Relaxed structures from a DFT study of one Ga atom on free-standing pristine monolayer 1T-TiS2

They can include metastable forms and reference structures, such as a clean host or a free molecule. Learned potentials proposed many of the starting structures, and made any amorphous part.

A slab (GaS32Ti16), relaxed in r2SCAN+rVV10:
49
Lattice="13.645 0 0 -6.8225 11.8169 0 0 0 17" pbc="T T F"
S 0.857 2.456 6.234
S 4.285 2.465 6.234
S 11.069 2.467 6.234
S -0.854 5.412 6.227
S 2.565 5.412 6.228
S 5.979 5.396 6.234
S 9.381 5.396 6.234
S 7.681 8.339 6.181
S -2.558 8.369 6.229
S 0.855 8.375 6.227
S 4.271 8.368 6.234
S -4.234 11.335 6.181
S -0.835 11.335 6.233
S 2.546 11.337 6.233
S 5.948 11.337 6.18
S 7.678 2.459 6.253
Ti 7.669 10.337 7.464
Ti 2.588 1.5 7.614
Ti 12.759 1.506 7.605
Ti 0.851 4.445 7.63
Ti 5.964 7.343 7.616
Ti -0.854 7.387 7.624
Ti 2.555 7.385 7.628
Ti 9.383 7.351 7.612
Ti -2.532 10.362 7.61
Ti 4.221 10.363 7.604
Ti 5.978 1.486 7.671
Ti 9.363 1.487 7.671
Ti -2.558 4.439 7.653
Ti 4.255 4.431 7.655
Ti 7.671 4.422 7.671
Ti 0.843 10.332 7.653
S 0.848 0.47 9.011
S 4.249 0.489 9.048
S 11.091 0.489 9.043
S -0.855 3.441 9.043
S 2.55 3.443 9.046
S -2.568 6.411 9.045
S 0.847 6.403 9.042
S 4.262 6.41 9.046
S 7.67 6.414 9.049
S -4.288 9.369 9.013
S -0.865 9.358 9.045
S 2.563 9.36 9.043
S 5.987 9.37 9.011
S 7.669 0.491 9.072
S 5.959 3.452 9.074
S 9.38 3.451 9.073
Ga 7.666 10.341 10.82

A slab (GaS32Ti16), relaxed in r2SCAN+rVV10:
49
Lattice="13.645 0 0 -6.8225 11.8169 0 0 0 17" pbc="T T F"
S 0.815 2.483 6.226
S 4.24 2.481 6.225
S 7.654 2.485 6.236
S 11.044 2.486 6.235
S -0.891 5.432 6.235
S 2.527 5.437 6.227
S 5.943 5.432 6.234
S 9.351 5.423 6.236
S -2.592 8.382 6.226
S 0.822 8.388 6.227
S 4.23 8.387 6.228
S 7.647 8.381 6.225
S -4.293 11.342 6.236
S -0.879 11.347 6.225
S 2.525 11.35 6.235
S 5.933 11.346 6.227
Ti 2.521 1.524 7.599
Ti 5.973 1.527 7.613
Ti 12.705 1.528 7.608
Ti 0.818 4.465 7.632
Ti 4.228 4.465 7.635
Ti -0.882 7.404 7.632
Ti 2.521 7.408 7.639
Ti 5.926 7.399 7.635
Ti 9.34 7.36 7.613
Ti -2.576 10.349 7.604
Ti 0.819 10.357 7.632
Ti 4.216 10.351 7.633
Ti 7.613 10.351 7.6
Ti 9.34 1.488 7.673
Ti 7.632 4.455 7.672
Ti 11.054 4.463 7.673
S 2.518 3.465 9.041
S 0.813 6.423 9.049
S -0.896 9.38 9.044
S 2.52 9.378 9.049
S 5.934 9.381 9.042
S 0.811 0.517 9.053
S 4.23 0.518 9.056
S 7.631 0.515 9.054
S 11.052 0.516 9.051
S -0.89 3.464 9.05
S 5.926 3.466 9.054
S 9.34 3.47 9.066
S -2.6 6.427 9.055
S 4.224 6.423 9.051
S 7.636 6.428 9.054
S -4.303 9.371 9.057
Ga -4.308 11.349 10.775

A slab (GaS32Ti16), relaxed in r2SCAN+rVV10:
49
Lattice="13.645 0 0 -6.8225 11.8169 0 0 0 17" pbc="T T F"
Ga 7.675 10.334 6.18
S -0.854 5.412 7.926
S 2.565 5.412 7.925
S 0.854 8.375 7.926
S 0.853 2.449 7.951
S 4.262 2.455 7.953
S 7.676 2.461 7.957
S 11.092 2.455 7.954
S 5.976 5.422 7.954
S 9.379 5.425 7.957
S -2.568 8.375 7.956
S 4.275 8.375 7.951
S 7.676 8.395 7.989
S -4.285 11.31 7.988
S -0.86 11.322 7.956
S 2.569 11.323 7.953
S 5.99 11.313 7.987
Ti 0.852 4.448 9.329
Ti 4.264 4.427 9.343
Ti 11.08 4.424 9.346
Ti -0.84 7.38 9.327
Ti 2.549 7.381 9.329
Ti 0.854 10.346 9.346
Ti -0.852 1.515 9.39
Ti 2.558 1.519 9.384
Ti 5.977 1.484 9.371
Ti 9.379 1.478 9.373
Ti 7.673 4.427 9.372
Ti -4.229 7.362 9.396
Ti 5.932 7.361 9.385
Ti -2.522 10.328 9.394
Ti 4.23 10.326 9.389
Ti 7.671 10.337 9.536
S 0.846 6.405 10.746
S 0.843 0.526 10.818
S 4.253 0.495 10.765
S 7.67 0.491 10.771
S 11.081 0.495 10.771
S -0.856 3.47 10.767
S 2.547 3.468 10.765
S 5.959 3.453 10.772
S 9.38 3.453 10.772
S -2.544 6.399 10.766
S 4.238 6.4 10.766
S 7.667 6.408 10.766
S -4.246 9.345 10.82
S -0.843 9.345 10.765
S 2.537 9.347 10.766
S 5.936 9.346 10.819

A slab (GaS32Ti16), relaxed in r2SCAN+rVV10:
49
Lattice="13.645 0 0 -6.8225 11.8169 0 0 0 17" pbc="T T F"
S 0.865 2.465 6.228
S 4.279 2.466 6.243
S 7.666 2.467 6.243
S 11.081 2.467 6.231
S -0.851 5.42 6.241
S 2.565 5.412 6.243
S 5.974 5.401 6.243
S 9.378 5.412 6.246
S -2.552 8.366 6.241
S 0.85 8.366 6.241
S 4.267 8.358 6.228
S 7.68 8.358 6.229
S -4.251 11.326 6.229
S -0.851 11.329 6.246
S 2.552 11.326 6.231
S 5.974 11.322 6.232
Ti -0.856 1.503 7.599
Ti 2.597 1.507 7.616
Ti 9.33 1.507 7.613
Ti -2.558 4.445 7.645
Ti 0.852 4.444 7.644
Ti 5.963 7.338 7.616
Ti -4.259 7.385 7.643
Ti 2.547 7.379 7.644
Ti -5.952 10.329 7.6
Ti -2.556 10.336 7.643
Ti 0.841 10.332 7.644
Ti 4.239 10.329 7.599
Ti 5.964 1.467 7.682
Ti 4.256 4.436 7.68
Ti 7.68 4.442 7.682
Ti -0.856 7.388 7.658
S -0.858 3.44 9.048
S -4.278 9.363 9.05
S 2.562 9.363 9.048
S 0.852 0.497 9.054
S 4.252 0.497 9.062
S 7.677 0.497 9.059
S 11.081 0.495 9.053
S 2.55 3.444 9.06
S 9.378 3.442 9.06
S 5.963 3.451 9.075
S -2.566 6.402 9.064
S 0.851 6.402 9.064
S 4.261 6.409 9.06
S 7.666 6.409 9.062
S -0.858 9.361 9.064
S 5.965 9.353 9.054
Ga 5.964 11.328 10.772

A slab (GaS32Ti16), relaxed in r2SCAN+rVV10:
49
Lattice="13.645 0 0 -6.8225 11.8169 0 0 0 17" pbc="T T F"
S 0.896 2.44 6.182
S 4.297 2.437 6.234
S 7.676 2.443 6.234
S 11.08 2.44 6.179
S -0.837 5.38 6.234
S 2.593 5.384 6.234
S 9.376 5.387 6.234
S -2.547 8.334 6.228
S 0.875 8.332 6.229
S 4.286 8.319 6.234
S 7.691 8.316 6.234
S -4.251 11.293 6.228
S -0.837 11.294 6.228
S 2.576 11.292 6.234
S 5.989 11.26 6.182
S 5.984 5.383 6.253
Ti 12.79 1.455 7.465
Ti 2.596 1.455 7.611
Ti 9.348 1.456 7.604
Ti 0.905 4.415 7.615
Ti 11.061 4.436 7.605
Ti -0.841 7.354 7.629
Ti -2.537 10.301 7.625
Ti 0.859 10.31 7.63
Ti 4.281 10.262 7.615
Ti 7.687 10.283 7.61
Ti 5.965 1.444 7.654
Ti 4.284 4.413 7.67
Ti 7.678 4.403 7.673
Ti 5.979 7.336 7.671
Ti 2.558 7.362 7.656
Ti 9.387 7.372 7.654
S 0.846 0.471 9.016
S 4.265 0.463 9.046
S 7.695 0.463 9.044
S 11.118 0.477 9.011
S -0.845 3.389 9.011
S 2.555 3.412 9.048
S 9.397 3.413 9.043
S -2.546 6.36 9.044
S 0.858 6.365 9.046
S -4.26 9.33 9.046
S -0.847 9.327 9.043
S 2.571 9.33 9.046
S 5.976 9.338 9.048
S 5.977 3.411 9.073
S 4.27 6.372 9.075
S 7.687 6.375 9.073
Ga 12.798 1.448 10.821
